Relaxed structures from a DFT study of these cases:
- an inhibitor layer of butylphosphonic acid (bound by BuPO3H2 → PC4H10O3* + ½ H2) on bare Pt(111)
- a full inhibitor layer of butylphosphonic acid (bound by BuPO3H2 → PC4H10O3* + ½ H2) on bare Pt(111)

They can include metastable forms and reference structures, such as a clean host or a free molecule. Learned potentials proposed many of the starting structures, and made any amorphous part.

A slab (C8H20O6P2Pt100), relaxed in r2SCAN+rVV10 with the first 50 atoms held:
136
Lattice="13.878 0 0 -6.939 12.0187 0 0 0 27.5" pbc="T T F"
Pt 0 1.602 6
Pt 2.776 1.602 6
Pt 5.551 1.602 6
Pt 8.327 1.602 6
Pt 11.102 1.602 6
Pt -1.388 4.006 6
Pt 1.388 4.006 6
Pt 4.163 4.006 6
Pt 6.939 4.006 6
Pt 9.715 4.006 6
Pt -2.776 6.41 6
Pt 0 6.41 6
Pt 2.776 6.41 6
Pt 5.551 6.41 6
Pt 8.327 6.41 6
Pt -4.163 8.814 6
Pt -1.388 8.814 6
Pt 1.388 8.814 6
Pt 4.163 8.814 6
Pt 6.939 8.814 6
Pt -5.551 11.217 6
Pt -2.776 11.217 6
Pt 0 11.217 6
Pt 2.776 11.217 6
Pt 5.551 11.217 6
Pt 1.388 0.801 8.266
Pt 4.163 0.801 8.266
Pt 6.939 0.801 8.266
Pt 9.715 0.801 8.266
Pt 12.49 0.801 8.266
Pt 0 3.205 8.266
Pt 2.776 3.205 8.266
Pt 5.551 3.205 8.266
Pt 8.327 3.205 8.266
Pt 11.102 3.205 8.266
Pt -1.388 5.609 8.266
Pt 1.388 5.609 8.266
Pt 4.163 5.609 8.266
Pt 6.939 5.609 8.266
Pt 9.715 5.609 8.266
Pt -2.776 8.012 8.266
Pt 0 8.012 8.266
Pt 2.776 8.012 8.266
Pt 5.551 8.012 8.266
Pt 8.327 8.012 8.266
Pt -4.163 10.416 8.266
Pt -1.388 10.416 8.266
Pt 1.388 10.416 8.266
Pt 4.163 10.416 8.266
Pt 6.939 10.416 8.266
Pt 0.011 0.013 10.501
Pt 2.777 0.009 10.506
Pt 5.547 0.026 10.536
Pt 11.106 0 10.514
Pt -1.375 2.409 10.504
Pt 1.4 2.417 10.54
Pt 4.176 2.394 10.546
Pt 6.912 2.395 10.535
Pt 9.716 2.408 10.5
Pt -2.758 4.807 10.505
Pt 0.031 4.788 10.547
Pt 2.76 4.785 10.535
Pt 5.541 4.803 10.503
Pt 8.325 4.804 10.501
Pt -4.157 7.21 10.506
Pt -1.383 7.209 10.5
Pt 1.387 7.218 10.519
Pt 4.159 7.198 10.497
Pt 6.942 7.209 10.506
Pt -5.544 9.618 10.508
Pt -2.777 9.628 10.501
Pt -0.001 9.618 10.524
Pt 2.773 9.61 10.526
Pt 5.564 9.619 10.501
Pt 1.396 12.015 10.516
Pt 0.002 1.597 12.794
Pt 2.771 1.594 12.78
Pt 8.328 1.643 12.752
Pt 11.13 1.634 12.789
Pt -1.39 4.009 12.798
Pt 4.164 4.019 12.78
Pt 6.949 4.023 12.781
Pt 9.719 4.021 12.788
Pt -2.779 6.41 12.795
Pt -0.027 6.39 12.762
Pt 2.79 6.394 12.777
Pt 5.565 6.408 12.785
Pt 8.335 6.415 12.789
Pt -4.166 8.811 12.794
Pt -1.423 8.814 12.794
Pt 1.365 8.789 12.818
Pt 4.206 8.797 12.752
Pt 6.958 8.811 12.79
Pt -5.544 11.215 12.79
Pt -2.782 11.212 12.796
Pt -0.029 11.241 12.769
Pt 5.586 11.216 12.787
Pt 2.806 11.262 12.779
Pt 5.538 1.621 13.03
Pt 1.394 3.992 13.041
H -1.143 9.695 15.038
O 2.85 10.978 15.033
H 7.483 0.25 15.11
C 5.347 1.741 15.095
C 1.461 3.754 15.104
H 1.545 6.358 15.122
O 1.49 8.931 15.093
H 2.307 10.096 15.141
H 4.585 2.51 15.248
H 1.242 2.695 15.258
H 7.157 2.89 15.326
H 11.871 0.4 15.399
H 4.938 0.773 15.404
H 9.381 1.858 15.403
H 2.503 3.945 15.382
H -0.48 4.635 15.401
H -0.876 6.969 15.485
C 6.627 2.075 15.835
C 0.507 4.64 15.88
C 7.546 0.871 16.017
C 1.013 6.072 16.04
O -0.804 9.706 15.967
C 9.01 1.25 16.241
P 0.441 8.765 16.192
O 11.544 0.23 16.303
C -0.117 7.075 16.272
P 3.093 11.809 16.366
H 7.184 0.246 16.839
H 6.351 2.474 16.822
H 1.748 6.128 16.848
H 0.358 4.187 16.87
H 9.152 1.831 17.157
H -0.622 6.933 17.232
O 1.016 9.151 17.569
H 1.727 9.894 17.596
O 2.788 10.981 17.557

A slab (Pt100), relaxed in r2SCAN+rVV10 with the first 50 atoms held:
100
Lattice="13.878 0 0 -6.939 12.0187 0 0 0 27.5" pbc="T T F"
Pt 0 1.602 6
Pt 2.776 1.602 6
Pt 5.551 1.602 6
Pt 8.327 1.602 6
Pt 11.102 1.602 6
Pt -1.388 4.006 6
Pt 1.388 4.006 6
Pt 4.163 4.006 6
Pt 6.939 4.006 6
Pt 9.715 4.006 6
Pt -2.776 6.41 6
Pt 0 6.41 6
Pt 2.776 6.41 6
Pt 5.551 6.41 6
Pt 8.327 6.41 6
Pt -4.163 8.814 6
Pt -1.388 8.814 6
Pt 1.388 8.814 6
Pt 4.163 8.814 6
Pt 6.939 8.814 6
Pt -5.551 11.217 6
Pt -2.776 11.217 6
Pt 0 11.217 6
Pt 2.776 11.217 6
Pt 5.551 11.217 6
Pt 1.388 0.801 8.266
Pt 4.163 0.801 8.266
Pt 6.939 0.801 8.266
Pt 9.715 0.801 8.266
Pt 12.49 0.801 8.266
Pt 0 3.205 8.266
Pt 2.776 3.205 8.266
Pt 5.551 3.205 8.266
Pt 8.327 3.205 8.266
Pt 11.102 3.205 8.266
Pt -1.388 5.609 8.266
Pt 1.388 5.609 8.266
Pt 4.163 5.609 8.266
Pt 6.939 5.609 8.266
Pt 9.715 5.609 8.266
Pt -2.776 8.012 8.266
Pt 0 8.012 8.266
Pt 2.776 8.012 8.266
Pt 5.551 8.012 8.266
Pt 8.327 8.012 8.266
Pt -4.163 10.416 8.266
Pt -1.388 10.416 8.266
Pt 1.388 10.416 8.266
Pt 4.163 10.416 8.266
Pt 6.939 10.416 8.266
Pt -1.385 2.402 10.508
Pt 1.392 2.403 10.509
Pt 4.167 2.402 10.51
Pt 6.943 2.402 10.51
Pt 9.718 2.402 10.51
Pt -2.772 4.806 10.51
Pt 0.003 4.806 10.51
Pt 2.779 4.806 10.51
Pt 5.555 4.805 10.51
Pt 8.331 4.805 10.51
Pt -4.16 7.209 10.51
Pt -1.384 7.21 10.51
Pt 1.392 7.209 10.51
Pt 4.168 7.209 10.51
Pt 6.943 7.209 10.51
Pt -5.547 9.613 10.51
Pt -2.772 9.612 10.509
Pt 0.004 9.613 10.51
Pt 2.779 9.613 10.51
Pt 5.555 9.613 10.51
Pt -6.936 12.016 10.509
Pt -4.16 12.017 10.51
Pt -1.384 12.017 10.509
Pt 1.391 12.017 10.51
Pt 4.167 12.017 10.51
Pt 0.005 1.6 12.785
Pt 2.78 1.6 12.788
Pt 5.556 1.6 12.788
Pt 8.332 1.6 12.788
Pt 11.108 1.6 12.788
Pt -1.382 4.003 12.788
Pt 1.392 4.004 12.789
Pt 4.168 4.004 12.788
Pt 6.944 4.004 12.789
Pt 9.72 4.004 12.788
Pt -2.771 6.407 12.788
Pt 0.005 6.408 12.788
Pt 2.781 6.408 12.788
Pt 5.556 6.408 12.789
Pt 8.332 6.408 12.788
Pt -4.159 8.812 12.788
Pt -1.383 8.812 12.788
Pt 1.393 8.811 12.788
Pt 4.168 8.811 12.788
Pt 6.944 8.811 12.788
Pt -5.546 11.216 12.788
Pt -2.771 11.215 12.787
Pt 0.004 11.215 12.788
Pt 2.78 11.215 12.788
Pt 5.556 11.215 12.789

A slab (C28H70O21P7Pt100), relaxed in r2SCAN+rVV10 with the first 50 atoms held:
226
Lattice="13.878 0 0 -6.939 12.0187 0 0 0 27.5" pbc="T T F"
Pt 0 1.602 6
Pt 2.776 1.602 6
Pt 5.551 1.602 6
Pt 8.327 1.602 6
Pt 11.102 1.602 6
Pt -1.388 4.006 6
Pt 1.388 4.006 6
Pt 4.163 4.006 6
Pt 6.939 4.006 6
Pt 9.715 4.006 6
Pt -2.776 6.41 6
Pt 0 6.41 6
Pt 2.776 6.41 6
Pt 5.551 6.41 6
Pt 8.327 6.41 6
Pt -4.163 8.814 6
Pt -1.388 8.814 6
Pt 1.388 8.814 6
Pt 4.163 8.814 6
Pt 6.939 8.814 6
Pt -5.551 11.217 6
Pt -2.776 11.217 6
Pt 0 11.217 6
Pt 2.776 11.217 6
Pt 5.551 11.217 6
Pt 1.388 0.801 8.266
Pt 4.163 0.801 8.266
Pt 6.939 0.801 8.266
Pt 9.715 0.801 8.266
Pt 12.49 0.801 8.266
Pt 0 3.205 8.266
Pt 2.776 3.205 8.266
Pt 5.551 3.205 8.266
Pt 8.327 3.205 8.266
Pt 11.102 3.205 8.266
Pt -1.388 5.609 8.266
Pt 1.388 5.609 8.266
Pt 4.163 5.609 8.266
Pt 6.939 5.609 8.266
Pt 9.715 5.609 8.266
Pt -2.776 8.012 8.266
Pt 0 8.012 8.266
Pt 2.776 8.012 8.266
Pt 5.551 8.012 8.266
Pt 8.327 8.012 8.266
Pt -4.163 10.416 8.266
Pt -1.388 10.416 8.266
Pt 1.388 10.416 8.266
Pt 4.163 10.416 8.266
Pt 6.939 10.416 8.266
Pt 0.012 0.015 10.525
Pt 8.322 0.021 10.529
Pt -1.373 2.401 10.522
Pt 1.383 2.392 10.521
Pt 4.173 2.413 10.522
Pt 6.957 2.394 10.543
Pt 9.706 2.403 10.52
Pt -2.774 4.825 10.52
Pt 0.004 4.815 10.491
Pt 2.79 4.798 10.523
Pt 5.543 4.794 10.53
Pt 8.321 4.816 10.498
Pt -4.141 7.211 10.541
Pt -1.403 7.216 10.53
Pt 1.385 7.23 10.521
Pt 4.167 7.211 10.495
Pt 6.951 7.23 10.527
Pt -2.768 9.637 10.535
Pt 0.017 9.612 10.536
Pt 2.762 9.613 10.523
Pt 5.573 9.611 10.529
Pt 8.324 9.61 10.525
Pt -4.14 12.007 10.535
Pt -1.397 12.012 10.531
Pt 4.167 12.014 10.489
Pt 2.776 1.613 12.757
Pt 5.558 1.613 12.78
Pt 11.099 1.611 12.751
Pt -1.394 4.017 12.761
Pt 1.377 4.021 12.76
Pt 6.944 4.022 12.783
Pt 9.725 4.013 12.764
Pt 0.009 6.408 12.77
Pt 2.773 6.417 12.761
Pt 5.555 6.416 12.768
Pt 8.321 6.406 12.779
Pt -4.159 8.825 12.775
Pt -1.386 8.817 12.778
Pt 4.159 8.813 12.755
Pt -5.558 11.222 12.772
Pt 0.009 11.226 12.772
Pt 2.787 11.219 12.767
Pt 5.538 11.227 12.767
Pt -0.006 1.606 12.949
Pt 8.325 1.613 12.98
Pt 4.155 4.013 12.959
Pt -2.773 6.414 12.975
Pt 1.387 8.811 12.981
Pt 6.937 8.82 12.972
Pt -2.778 11.231 13.005
C 8.605 1.648 15.025
C 0.045 1.657 15.009
C 4.052 3.971 15.018
C -2.652 6.394 15.038
C 1.502 8.803 15.049
C 6.974 8.864 15.036
H 9.657 1.929 15.14
C -2.654 11.328 15.069
H 3.042 1.06 15.247
H 1.025 2.085 15.241
H -1.147 3.448 15.235
H -3.717 8.264 15.213
H 0.502 10.705 15.167
H 0.041 0.612 15.336
H 3.176 3.36 15.26
H 4.948 3.432 15.339
H 7.557 3.535 15.293
H -2.774 5.348 15.337
H -1.627 6.705 15.269
H 2.536 9.084 15.271
H 7.905 9.381 15.291
H 5.594 10.519 15.256
H -1.672 11.773 15.26
H 8.499 0.614 15.367
H 3.045 5.849 15.378
H 4.802 5.959 15.415
H 1.344 7.766 15.361
H 7.062 7.819 15.35
H -2.632 10.289 15.415
H 4.877 8.938 15.529
H 11.862 1.954 15.589
H 9.212 6.851 15.645
C -1.044 2.452 15.696
C 3.954 5.319 15.698
C -3.663 7.287 15.722
H -0.492 9.348 15.662
C 5.788 9.53 15.7
C 0.528 9.749 15.715
H -4.698 11.591 15.72
C 3.2 0.103 15.766
C 7.734 2.592 15.833
H 6.747 2.15 16.018
H 9.359 3.473 16.91
H 6.996 0.031 17.146
C 3.581 0.402 17.223
H 4.494 1.01 17.23
C -0.675 2.624 17.17
C 8.453 2.905 17.151
H 0.299 3.118 17.225
C 3.95 5.124 17.213
C -3.295 7.529 17.188
H -2.293 7.968 17.243
C 6.036 9.707 17.2
C 0.903 10.055 17.169
H 1.942 10.399 17.206
H -4.371 9.41 17.301
H 6.888 10.385 17.339
H 2.125 1.995 17.418
H 4.382 11.105 17.398
H 3.148 4.442 17.505
H -1.783 4.452 17.525
H 4.882 4.624 17.496
H 4.316 7.252 17.467
H -0.557 1.639 17.637
H 8.786 1.967 17.611
H 6.326 8.75 17.647
H 7.254 4.633 17.721
H -3.261 6.576 17.725
H -1.053 10.806 17.719
C -0.009 11.135 17.745
H -3.114 11.487 17.743
H 0.844 9.145 17.776
H 8.582 8.026 17.892
C -4.295 8.471 17.862
C 4.814 10.255 17.94
C 2.475 1.127 17.987
H 11.221 2.992 18.005
C -1.669 3.458 17.97
C 3.797 6.439 17.986
H 4.033 9.494 18.029
H 1.604 0.481 18.148
C 7.602 3.686 18.147
H 2.743 6.716 18.088
H 6.715 3.115 18.446
O 4.038 2.825 19.441
O 9.524 5.175 19.448
P 0.349 11.59 19.445
O 13.004 0.076 19.481
O 6.034 6.273 19.494
P -3.812 8.901 19.538
O 8.704 0.01 19.636
P 2.998 1.762 19.592
P 4.551 6.292 19.609
O -2.437 9.449 19.598
P 5.243 10.865 19.581
P -1.095 3.675 19.669
O 0.378 3.967 19.683
P 8.485 4.103 19.661
O 6.375 0.803 19.785
H 5.442 0.635 20.043
H 3.947 4.168 20.015
H 11.03 4.911 20.038
H 9.631 6.768 20.048
O -4.793 10.063 20.034
H 12.693 1.513 20.134
H 8.822 1.934 20.088
H 1.168 2.958 20.127
H -0.934 9.963 20.139
H 3.119 11.363 20.112
O 9.228 2.821 20.168
H 8.156 9.829 20.217
O 3.704 0.522 20.321
O -1.884 4.861 20.293
O 6.122 9.725 20.274
O -0.039 10.363 20.331
O 1.768 2.109 20.432
O 3.873 5.143 20.381
H 6.831 5.222 20.385
O 4.157 7.617 20.426
O -4.141 7.676 20.447
O 3.953 10.906 20.448
H -3.775 11.731 20.391
O 12.391 2.404 20.479
H 5.601 8.937 20.514
O 7.421 4.48 20.73
H 3.325 7.577 20.913
